Relaxed structures from a DFT study of a regular O atom near the interface of amorphous HfO2 on amorphous InGaZn4O7

They can include metastable forms and reference structures, such as a clean host or a free molecule. Learned potentials proposed many of the starting structures, and made any amorphous part.

A reaction's end (Ga11HHf40In11O157Zn44, charge +1), relaxed in r2SCAN:
264
Lattice="11 0 0 0 11 0 0 0 26.5684" pbc="T T T"
O 4.401 8.604 0.109
O 2.955 6.471 0.635
O 10.956 7.122 0.553
In 1.51 2.516 0.84
O 6.776 8.975 0.917
O 9.719 9.503 0.881
Zn 0.152 10.801 1.045
Zn 7.337 7.115 1.108
O 6.174 5.555 1.317
Zn 5.897 1.796 1.437
O 1.304 4.482 1.441
Zn 2.858 8.373 1.403
O 1.863 9.971 1.451
O 5.171 10.978 1.531
In 7.992 10.524 1.582
O 10.871 1.588 2.012
Zn 4.425 6.034 1.955
Zn 3.324 0.05 2.158
Zn 10.17 7.941 2.175
O 7.804 1.458 2.295
O 2.633 1.853 2.479
Zn 5.543 9.159 2.502
O 5.41 3.238 2.605
Ga 9.307 2.375 2.749
O 8.905 4.141 2.66
Zn 6.93 4.369 2.687
O 8.424 7.269 2.78
O 4.231 7.829 2.85
Zn 1.476 5.216 3.165
O 3.45 5.452 3.603
O 7.044 9.979 3.584
Zn 0.978 1.85 3.716
In 3.728 3.232 3.73
O 0.117 6.532 3.655
O 10.241 9.197 3.911
O 3.976 10.597 4.029
In 9.043 5.72 4.105
Zn 5.776 0.253 4.388
O 1.706 3.561 4.378
Zn 8.199 8.688 4.419
O 9.948 1.894 4.498
O 7.095 4.889 4.615
Ga 3.622 7.092 4.566
O 2.183 8.379 4.573
Zn 10.111 10.96 4.723
Ga 0.394 7.99 4.768
O 1.252 0.312 5.121
O 5.004 2.081 5.051
Ga 2.724 10.051 5.189
Zn 6.355 3.375 5.46
O 8.248 7.22 5.664
O 5.03 7.407 5.707
Zn 1.036 4.742 5.815
O 10.037 4.991 5.854
Zn 9.552 3.089 6.077
Zn 6.516 6.164 6.061
O 8.919 10.436 6.154
O 2.351 6.115 6.281
O 6 10.861 6.391
O 0.077 7.99 6.578
Ga 1.167 1.359 6.67
O 7.762 2.44 6.737
Zn 5.348 9.004 6.746
Zn 4.656 1.31 6.778
O 0.479 3.027 6.833
O 5.376 4.553 6.876
O 3.258 9.507 6.914
Ga 7.68 0.52 6.958
In 9.454 6.626 7.302
O 2.837 1.147 7.441
Zn 3.731 5.359 7.444
Zn 10.217 9.62 7.425
Zn 1.969 7.695 7.557
O 0.093 0.373 7.801
O 7.665 5.535 7.999
O 6.33 8.361 8.35
In 6.603 3.659 8.397
O 5.227 2.04 8.505
Zn 0.76 4.054 8.488
Ga 2.625 10.486 8.498
O 10.728 5.664 8.693
O 7.67 0.276 8.773
O 9.405 8.43 8.798
O 2.661 4.18 8.857
O 3.49 6.934 8.851
O 1.415 9.116 8.874
Zn 3.328 2.38 9.212
Ga 0.234 1.014 9.539
O 10.654 2.761 9.544
Zn 4.623 8.396 9.465
Zn 5.739 0.558 9.62
In 6.715 6.487 9.58
O 4.165 10.285 9.614
In 7.69 9.358 9.82
O 2.021 0.835 9.887
O 5.365 4.904 10.038
O 7.349 3.081 10.386
H 10.594 3.29 10.381
In 3.319 5.526 10.439
Ga 10.231 5.951 10.407
In 10.933 8.994 10.385
O 10.07 0.008 10.472
Zn 8.243 1.322 10.507
O 8.415 6.137 10.876
O 6.058 8.018 10.862
O 4.045 2.129 11.061
O 6.868 10.987 11.122
O 0.459 7.088 11.16
Zn 5.555 3.356 11.365
O 10.378 4.406 11.519
O 8.955 8.914 11.524
In 3.319 0.007 11.552
Zn 8.326 4.275 11.58
O 1.564 9.78 11.902
O 2.24 4.627 12.046
O 3.726 6.893 12.087
Zn 2.094 7.966 12.179
Zn 9.408 10.657 12.337
O 8.978 1.603 12.433
Zn 2.664 2.691 12.365
Zn 8.326 7.406 12.545
Zn 10.505 2.796 12.62
Ga 5.177 7.956 12.59
O 4.7 9.743 12.594
Zn 0.539 5.537 12.909
O 1.026 1.749 13.002
Zn 6.375 10.768 12.978
O 5.1 4.019 13.162
O 6.581 7.032 13.405
O 3.663 0.922 13.483
O 8.128 4.08 13.497
Zn 3.435 5.123 13.609
Zn 1.063 10.83 13.716
O 6.459 1.603 13.827
O 9.633 6.577 13.785
O 1.43 7.109 13.775
Zn 6.439 5.101 13.935
O 10.236 9.926 13.919
Ga 8.143 2.278 14.052
O 7.204 9.575 14.285
O 2.906 3.214 14.363
O 10.834 4.068 14.375
Zn 10.765 8.069 14.36
Zn 4.074 10.252 14.609
Hf 4.736 2.237 14.696
O 4.547 8.188 14.701
O 2.188 9.696 14.883
Hf 1.151 2.649 15.053
O 9.347 1.471 15.21
Hf 9.244 5.181 15.25
O 3.1 5.735 15.449
Hf 2.612 7.698 15.424
Hf 8.786 10.265 15.419
Hf 6.539 7.828 15.529
O 1.005 0.82 15.643
O 7.278 5.849 15.569
O 4.724 0.683 16.038
O 8.157 3.631 16.106
O 5.068 3.757 16.051
O 8.507 8.275 16.092
O 0.677 7.899 16.164
O 7.521 0.436 16.507
O 10.271 9.93 16.708
O 1.829 3.324 16.817
Hf 1.335 10.225 16.905
O 9.82 5.931 16.978
O 5.401 6.571 16.99
O 5.907 9.1 17.006
Hf 3.386 4.657 17.16
O 2.954 8.778 17.169
Hf 8.729 2.006 17.262
Hf 6.611 4.695 17.348
Hf 10.159 7.912 17.502
Hf 5.841 0.075 17.65
O 10.238 3.46 18.025
O 1.958 0.668 18.115
Hf 4.51 7.929 18.184
O 10.19 0.985 18.309
O 7.274 2.916 18.325
O 2.987 6.262 18.339
Hf 0.91 2.272 18.527
O 4.913 4.307 18.503
O 7.727 5.821 18.67
O 0.47 9.233 18.676
O 8.791 8.652 18.91
O 7.538 0.363 18.953
O 4.752 9.89 18.978
Hf 9.581 5.07 19.147
O 0.159 6.615 19.134
O 5.12 1.512 19.2
O 2.324 3.82 19.194
Hf 9.346 10.591 19.587
O 5.641 7.404 19.831
Hf 4.203 3.263 20.089
Hf 1.796 5.665 20.083
Hf 7.219 2.017 20.325
Hf 7.676 7.679 20.284
O 8.655 3.631 20.389
O 0.629 2.017 20.517
Hf 1.152 8.893 20.478
Hf 4.398 0.01 20.565
O 2.432 10.398 20.629
O 2.711 7.556 20.662
O 10.934 4.651 20.755
O 8.979 1.126 20.855
O 8.96 6.375 20.931
O 5.907 3.442 21.11
O 10.87 10.391 21.053
O 3.374 1.719 21.187
O 3.534 4.967 21.211
O 8.345 9.517 21.269
O 6.196 0.529 21.429
Hf 10.006 2.746 21.587
Hf 4.698 7.374 21.679
Hf 1.609 0.819 21.887
O 4.739 9.448 21.868
O 10.964 7.958 22.029
O 6.724 7.971 22.156
O 1.388 5.894 22.323
Hf 10.192 5.893 22.472
O 5.736 5.885 22.645
O 7.849 2.546 22.676
Hf 6.625 10.02 22.698
O 1.679 3.131 22.895
Hf 9.927 9.88 22.871
O 10.836 1.143 22.981
Hf 6.523 4.072 22.989
O 1.554 9.703 22.992
Hf 2.885 4.585 23.134
O 10.283 3.943 23.224
O 3.583 7.343 23.368
O 8.265 5.485 23.452
Hf 1.544 7.674 23.454
O 8.299 10.89 23.549
O 4.599 3.47 23.624
O 2.443 0.933 23.784
O 8.856 8.268 23.774
Hf 7.116 7.084 24.102
O 5.723 0.611 24.241
Hf 0.483 2.473 24.526
O 10.956 6.725 24.479
O 6.084 8.908 24.495
Hf 7.746 1.5 24.649
O 2.446 5.681 24.812
O 10.763 9.711 24.778
Hf 4.076 1.868 24.867
Zn 9.106 4.158 24.917
O 7.159 3.568 24.983
Hf 1.842 10.419 25.012
O 9.522 2.099 25.146
O 5.608 6.112 25.252
O 2.129 8.401 25.281
O 2.372 2.938 25.533
Hf 3.915 7.149 25.454
O 10.953 4.129 25.74
Hf 9.853 8.109 25.65
O 3.663 0.026 25.802
O 8.189 7.014 25.914
O 0.828 0.895 26.046
Hf 5.562 10.181 26.064
O 7.283 0.387 26.314
Zn 5.897 4.401 26.279
O 5.075 2.618 26.41
Hf 1.087 5.655 26.379

A reaction's end (Ga11HHf40In11O157Zn44, charge +1), relaxed in r2SCAN:
264
Lattice="11 0 0 0 11 0 0 0 26.5684" pbc="T T T"
O 4.396 8.619 0.148
O 10.953 7.118 0.555
O 2.958 6.481 0.663
In 1.471 2.509 0.85
O 6.792 8.976 0.9
O 9.723 9.5 0.865
Zn 7.348 7.111 1.112
Zn 0.165 10.782 1.057
O 6.184 5.552 1.315
Zn 5.905 1.796 1.425
Zn 2.857 8.371 1.436
O 1.3 4.475 1.475
O 1.863 9.965 1.518
O 5.17 10.981 1.533
In 8.001 10.523 1.577
O 10.859 1.571 2.031
Zn 4.432 6.016 1.957
Zn 3.33 0.058 2.174
Zn 10.171 7.939 2.174
O 7.802 1.448 2.317
O 2.627 1.86 2.485
Zn 5.561 9.146 2.482
O 5.398 3.251 2.572
O 8.906 4.131 2.681
Zn 6.931 4.366 2.689
Ga 9.304 2.366 2.774
O 8.43 7.271 2.782
O 4.261 7.815 2.862
Zn 1.483 5.193 3.205
O 3.455 5.442 3.619
O 7.054 9.964 3.574
Zn 0.991 1.845 3.716
In 3.737 3.227 3.729
O 0.122 6.509 3.659
O 10.273 9.181 3.904
O 3.986 10.599 4.037
In 9.043 5.727 4.113
Zn 5.795 0.243 4.366
O 1.722 3.536 4.437
O 9.968 1.888 4.521
Zn 8.221 8.713 4.462
O 7.093 4.893 4.617
Ga 3.656 7.09 4.559
O 2.203 8.358 4.58
Zn 10.148 10.946 4.715
Ga 0.412 7.962 4.762
O 5.037 2.076 5.023
O 1.263 0.307 5.114
Ga 2.731 10.041 5.183
Zn 6.373 3.375 5.466
O 8.266 7.212 5.673
O 5.035 7.385 5.735
Zn 1.036 4.728 5.865
O 10.041 4.982 5.862
Zn 9.56 3.092 6.077
Zn 6.535 6.157 6.084
O 8.896 10.38 6.088
O 2.34 6.099 6.329
O 6.005 10.854 6.382
Ga 1.168 1.381 6.646
O 0.091 7.949 6.569
Zn 4.655 1.311 6.738
O 7.781 2.431 6.733
Zn 5.365 8.996 6.746
Ga 7.701 0.506 6.914
O 0.471 3.038 6.935
O 5.368 4.534 6.872
O 3.28 9.488 6.903
In 9.462 6.6 7.326
O 2.837 1.134 7.407
Zn 10.219 9.58 7.376
Zn 3.748 5.372 7.457
Zn 1.981 7.708 7.553
O 0.004 0.393 7.696
O 7.64 5.541 7.99
In 6.588 3.668 8.405
O 6.335 8.354 8.36
O 5.229 2.038 8.466
Ga 2.656 10.478 8.466
Zn 0.824 4.068 8.587
O 7.715 0.268 8.726
O 9.412 8.399 8.741
O 10.605 5.517 8.76
O 1.365 9.182 8.807
O 2.702 4.176 8.892
O 3.481 6.941 8.875
Zn 3.35 2.369 9.212
Zn 5.739 0.528 9.518
Ga 0.226 0.871 9.451
H 9.873 2.927 9.487
Zn 4.646 8.378 9.481
In 6.762 6.47 9.629
O 4.163 10.268 9.599
O 2.012 0.848 9.841
O 10.767 2.68 9.769
In 7.718 9.343 9.766
O 5.388 4.889 10.041
O 7.448 3.107 10.371
In 10.934 8.993 10.387
Zn 8.199 1.269 10.519
In 3.344 5.539 10.47
Ga 10.274 5.934 10.499
O 10.05 10.97 10.46
O 8.429 6.124 10.927
O 6.057 7.992 10.882
O 4.098 2.107 11.041
O 6.81 10.967 11.027
O 0.556 7.114 11.059
Zn 5.6 3.359 11.374
O 8.977 8.827 11.434
In 3.329 0.004 11.533
Zn 8.388 4.286 11.676
O 10.411 4.516 11.714
Zn 10.683 2.608 11.938
O 1.615 9.776 11.876
O 2.287 4.614 12.054
O 3.754 6.891 12.14
Zn 2.087 7.943 12.181
O 9.032 1.604 12.346
Zn 2.75 2.697 12.38
Zn 9.16 10.521 12.418
Zn 8.328 7.439 12.602
Ga 5.204 7.971 12.611
O 4.7 9.745 12.623
Zn 6.248 10.949 12.882
O 1.048 1.807 12.954
Zn 0.564 5.436 13.07
O 5.133 4.072 13.15
O 3.712 0.946 13.454
O 6.595 7.114 13.513
O 8.174 4.113 13.586
Zn 3.475 5.166 13.601
Zn 1.065 10.842 13.677
O 6.49 1.724 13.764
O 1.425 7.087 13.776
O 7.625 9.953 13.766
Ga 8.246 2.278 13.94
O 9.571 6.635 13.896
O 10.334 9.923 13.871
Zn 6.48 5.109 13.972
Zn 10.783 8.093 14.345
O 2.939 3.228 14.375
O 10.919 4.235 14.613
Zn 4.063 10.27 14.626
Hf 4.771 2.262 14.701
O 4.559 8.218 14.77
O 2.196 9.688 14.883
Hf 1.139 2.676 14.99
O 9.354 1.518 15.206
Hf 9.274 5.216 15.347
Hf 8.794 10.335 15.347
O 3.147 5.755 15.445
Hf 2.573 7.699 15.453
O 1.032 0.839 15.594
O 7.24 5.817 15.653
Hf 6.418 7.71 15.676
O 4.754 0.685 16.019
O 8.373 8.391 16.038
O 5.085 3.759 16.059
O 8.197 3.688 16.223
O 0.66 7.835 16.179
O 7.509 0.432 16.489
O 10.312 9.935 16.578
O 1.823 3.31 16.803
Hf 1.339 10.281 16.888
O 5.857 9.098 17.042
Hf 3.377 4.623 17.132
O 9.772 6.022 17.117
O 5.368 6.566 17.07
O 2.892 8.788 17.215
Hf 8.714 2.01 17.256
Hf 6.607 4.648 17.414
Hf 10.093 8.025 17.457
Hf 5.841 0.066 17.671
O 1.96 0.705 18.097
O 10.229 3.492 18.078
O 10.181 0.988 18.269
O 2.963 6.229 18.301
Hf 4.42 7.924 18.263
O 7.236 2.857 18.351
Hf 0.901 2.303 18.522
O 4.874 4.257 18.512
O 7.671 5.78 18.741
O 0.315 9.379 18.657
O 8.727 8.662 18.888
O 7.53 0.328 18.957
O 4.721 9.88 18.987
O 5.09 1.483 19.216
O 2.308 3.803 19.211
Hf 9.558 5.104 19.19
O 0.268 6.824 19.298
Hf 9.37 10.588 19.575
O 5.643 7.418 19.849
Hf 4.177 3.225 20.105
Hf 1.833 5.667 20.085
Hf 7.206 1.985 20.339
Hf 7.662 7.699 20.309
O 8.642 3.638 20.394
Hf 1.074 8.769 20.383
O 0.628 1.993 20.519
O 2.785 7.577 20.554
O 2.389 10.309 20.564
Hf 4.349 10.973 20.573
O 10.944 4.666 20.742
O 8.991 1.117 20.837
O 8.978 6.403 20.932
O 5.89 3.413 21.114
O 10.882 10.343 21.059
O 3.325 1.666 21.198
O 3.565 4.996 21.188
O 8.359 9.509 21.27
O 6.172 0.502 21.423
Hf 10.012 2.739 21.575
Hf 4.691 7.383 21.685
Hf 1.575 0.708 21.848
O 4.697 9.447 21.91
O 10.95 7.986 22.064
O 6.706 7.992 22.173
O 1.408 5.959 22.3
Hf 10.215 5.892 22.468
O 5.736 5.883 22.65
O 7.844 2.523 22.663
Hf 6.574 10.042 22.743
O 10.835 1.152 22.95
Hf 9.88 9.867 22.853
O 1.733 3.272 22.967
Hf 6.543 4.069 22.975
O 1.644 9.72 23.008
Hf 2.96 4.692 23.146
O 10.296 3.941 23.208
O 8.272 5.488 23.434
O 3.553 7.284 23.361
Hf 1.522 7.713 23.481
O 4.623 3.484 23.632
O 8.277 10.886 23.558
O 2.355 1.001 23.788
O 8.825 8.273 23.79
Hf 7.106 7.072 24.104
O 5.721 0.58 24.226
Hf 0.541 2.473 24.49
O 10.948 6.715 24.48
O 6.033 8.878 24.518
Hf 7.758 1.511 24.656
O 10.785 9.663 24.732
Hf 4.058 1.89 24.855
Zn 9.14 4.147 24.907
O 2.453 5.687 24.864
O 7.185 3.58 24.97
Hf 1.841 10.435 25.007
O 9.544 2.094 25.108
O 5.591 6.11 25.259
O 2.147 8.417 25.297
Hf 3.912 7.171 25.475
O 2.398 2.913 25.594
Hf 9.844 8.097 25.648
O 10.983 4.105 25.747
O 3.661 0.03 25.772
O 8.188 6.988 25.913
O 0.815 0.878 26.057
Hf 5.556 10.187 26.068
O 7.278 0.401 26.32
Zn 5.91 4.4 26.268
O 5.117 2.6 26.374
Hf 1.091 5.642 26.409

A reaction's end (Ga11HHf40In11O157Zn44, charge +1), relaxed in HSE06:
264
Lattice="11 0 0 0 11 0 0 0 26.5684" pbc="T T T"
O 4.409 8.62 0.058
O 2.959 6.479 0.603
O 10.959 7.133 0.559
In 1.503 2.545 0.827
O 6.785 8.985 0.886
O 9.717 9.516 0.897
Zn 0.149 10.822 1.035
Zn 7.341 7.116 1.106
O 6.167 5.559 1.313
Zn 2.855 8.4 1.32
Zn 5.893 1.81 1.42
O 1.318 4.5 1.448
O 1.869 9.999 1.419
O 5.171 10.991 1.499
In 7.985 10.53 1.561
Zn 4.401 6.018 1.922
O 10.872 1.614 2.003
Zn 3.324 0.083 2.135
Zn 10.17 7.941 2.192
O 7.811 1.449 2.288
O 2.63 1.888 2.459
Zn 5.555 9.189 2.462
O 5.38 3.249 2.588
O 8.888 4.127 2.683
Zn 6.909 4.369 2.691
Ga 9.303 2.368 2.757
O 8.429 7.254 2.785
O 4.238 7.851 2.768
Zn 1.47 5.188 3.204
O 3.444 5.479 3.615
O 7.054 9.968 3.564
Zn 0.985 1.859 3.692
In 3.727 3.236 3.736
O 0.111 6.499 3.679
O 10.28 9.166 3.926
O 3.981 10.58 3.988
In 9.025 5.707 4.111
Zn 5.776 0.234 4.382
O 1.723 3.539 4.44
Zn 8.218 8.685 4.433
O 9.962 1.876 4.499
Ga 3.692 7.168 4.453
O 7.072 4.872 4.614
O 2.204 8.353 4.615
Zn 10.143 10.936 4.734
Ga 0.415 7.942 4.787
O 4.997 2.091 5.041
O 1.279 0.322 5.086
Ga 2.741 10.054 5.171
Zn 6.348 3.372 5.503
O 8.225 7.188 5.669
O 5.033 7.427 5.653
O 9.992 4.949 5.85
Zn 0.987 4.677 5.913
Zn 6.481 6.158 6.028
Zn 9.538 3.055 6.088
O 8.908 10.388 6.119
O 6.02 10.863 6.372
O 2.224 6.024 6.477
Ga 1.181 1.387 6.616
O 0.026 7.928 6.572
O 7.759 2.411 6.747
Zn 5.339 9.001 6.75
Zn 4.648 1.291 6.756
Ga 7.697 0.494 6.932
O 5.379 4.57 6.915
O 3.357 9.612 6.872
O 0.426 3.007 6.972
In 9.429 6.566 7.293
O 2.825 1.181 7.407
Zn 10.205 9.56 7.413
Zn 3.69 5.3 7.496
O 0.04 0.378 7.675
Zn 1.798 7.519 7.718
O 7.688 5.485 8.056
O 6.31 8.31 8.348
In 6.598 3.646 8.424
Ga 2.659 10.453 8.449
O 5.242 2.023 8.486
O 7.713 0.218 8.741
Zn 0.713 3.991 8.699
O 10.721 5.658 8.718
O 9.403 8.391 8.798
O 1.368 9.144 8.794
O 2.658 4.149 8.94
O 3.454 6.907 8.931
Zn 3.329 2.345 9.209
Ga 0.279 1.043 9.349
Zn 5.731 0.499 9.537
Zn 4.622 8.348 9.482
In 6.731 6.44 9.608
O 4.172 10.238 9.597
O 2.049 0.758 9.808
In 7.679 9.303 9.765
O 10.918 2.708 10.006
O 5.386 4.87 10.057
O 7.397 3.073 10.403
Ga 10.223 6.169 10.383
In 10.975 9.156 10.433
O 10.185 0.128 10.503
Zn 8.201 1.263 10.476
In 3.357 5.49 10.487
O 8.421 6.127 10.902
O 6.078 7.972 10.86
H 10.909 3.938 11.031
O 4.057 2.098 11.056
O 0.491 7.256 11.078
O 6.817 10.949 11.055
Zn 5.586 3.322 11.388
O 8.964 8.876 11.43
In 3.337 10.994 11.53
Zn 8.475 4.226 11.575
O 10.472 4.646 11.561
Zn 10.687 1.746 11.805
O 1.624 9.794 11.911
O 2.275 4.62 12.082
O 3.756 6.888 12.114
Zn 2.089 7.935 12.159
O 8.905 1.457 12.412
Zn 2.719 2.695 12.386
Zn 8.332 7.403 12.549
Ga 5.204 7.963 12.58
O 4.691 9.722 12.591
Zn 8.914 10.422 12.556
Zn 6.202 10.981 12.916
O 1.089 1.71 13.016
Zn 0.597 5.425 13.083
O 5.125 4.061 13.166
O 3.807 0.921 13.455
O 8.214 4.1 13.496
O 6.598 7.111 13.472
Zn 3.475 5.126 13.636
Zn 1.05 10.773 13.74
O 6.496 1.744 13.83
O 9.593 6.609 13.83
O 1.438 7.103 13.771
Zn 6.518 5.107 13.897
O 7.492 9.924 13.937
O 10.276 9.905 13.92
Ga 8.247 2.29 13.981
O 2.912 3.182 14.372
Zn 10.77 8.063 14.363
O 10.928 4.228 14.58
Zn 4.073 10.265 14.638
Hf 4.766 2.268 14.725
O 4.567 8.217 14.758
O 2.206 9.699 14.916
Hf 1.107 2.642 15.001
O 9.38 1.534 15.229
Hf 9.262 5.203 15.287
Hf 2.597 7.696 15.433
Hf 8.815 10.298 15.441
O 3.122 5.746 15.467
O 7.236 5.819 15.595
Hf 6.464 7.737 15.627
O 0.999 0.824 15.665
O 4.764 0.699 16.046
O 8.408 8.354 16.041
O 5.051 3.774 16.084
O 8.166 3.68 16.16
O 0.68 7.844 16.169
O 7.551 0.443 16.543
O 10.314 9.899 16.703
O 1.819 3.289 16.796
Hf 1.352 10.245 16.924
O 9.752 5.985 17.04
O 5.414 6.593 17.039
O 5.886 9.114 17.029
Hf 3.356 4.627 17.162
O 2.938 8.774 17.185
Hf 8.743 2.049 17.252
Hf 6.604 4.678 17.378
Hf 10.184 7.932 17.528
Hf 5.854 0.081 17.675
O 10.232 3.476 18.042
O 1.962 0.674 18.14
Hf 4.479 7.954 18.217
O 10.176 0.986 18.3
O 7.258 2.891 18.332
O 2.982 6.255 18.335
Hf 0.905 2.281 18.508
O 4.889 4.303 18.509
O 7.689 5.817 18.717
O 0.487 9.236 18.689
O 8.791 8.658 18.908
O 7.506 0.331 19.002
O 4.726 9.906 18.989
O 0.164 6.635 19.14
O 5.114 1.514 19.218
O 2.315 3.826 19.17
Hf 9.566 5.092 19.159
Hf 9.331 10.607 19.599
O 5.635 7.429 19.842
Hf 4.192 3.267 20.093
Hf 1.802 5.679 20.066
Hf 7.21 2.02 20.335
Hf 7.673 7.678 20.274
O 8.648 3.64 20.39
O 0.622 2.033 20.51
Hf 1.156 8.906 20.496
Hf 4.395 0.025 20.581
O 2.724 7.567 20.64
O 2.435 10.405 20.664
O 10.928 4.668 20.754
O 8.977 1.143 20.851
O 8.972 6.392 20.923
O 5.898 3.451 21.106
O 10.865 10.399 21.056
O 3.366 1.727 21.19
O 3.506 4.952 21.207
O 8.351 9.523 21.274
O 6.187 0.543 21.446
Hf 10.003 2.76 21.578
Hf 4.705 7.402 21.687
Hf 1.597 0.844 21.884
O 4.757 9.459 21.875
O 10.966 7.965 22.038
O 6.737 7.972 22.147
O 1.386 5.911 22.318
Hf 10.196 5.899 22.459
O 5.722 5.902 22.646
O 7.834 2.557 22.668
Hf 6.65 10.021 22.685
O 1.666 3.132 22.892
Hf 9.94 9.886 22.882
O 10.831 1.157 22.978
Hf 6.514 4.09 22.978
O 1.522 9.708 23.005
Hf 2.866 4.587 23.126
O 10.28 3.956 23.218
O 8.262 5.502 23.433
O 3.57 7.37 23.36
Hf 1.531 7.676 23.47
O 8.308 10.903 23.546
O 4.586 3.488 23.617
O 2.436 0.939 23.779
O 8.861 8.289 23.787
Hf 7.129 7.098 24.102
O 5.728 0.63 24.247
Hf 0.473 2.483 24.523
O 10.95 6.735 24.488
O 6.106 8.926 24.471
Hf 7.742 1.514 24.633
O 2.432 5.704 24.794
O 10.762 9.722 24.797
Hf 4.07 1.881 24.858
Zn 9.105 4.169 24.905
O 7.157 3.583 24.962
Hf 1.84 10.433 25.011
O 9.514 2.125 25.138
O 5.614 6.133 25.244
O 2.126 8.414 25.284
Hf 3.917 7.156 25.426
O 2.369 2.952 25.526
O 10.96 4.138 25.744
Hf 9.853 8.12 25.661
O 3.666 0.041 25.781
O 8.2 7.012 25.911
O 0.828 0.92 26.039
Hf 5.572 10.201 26.038
O 7.29 0.402 26.302
Zn 5.901 4.415 26.262
O 5.076 2.634 26.391
Hf 1.086 5.667 26.379
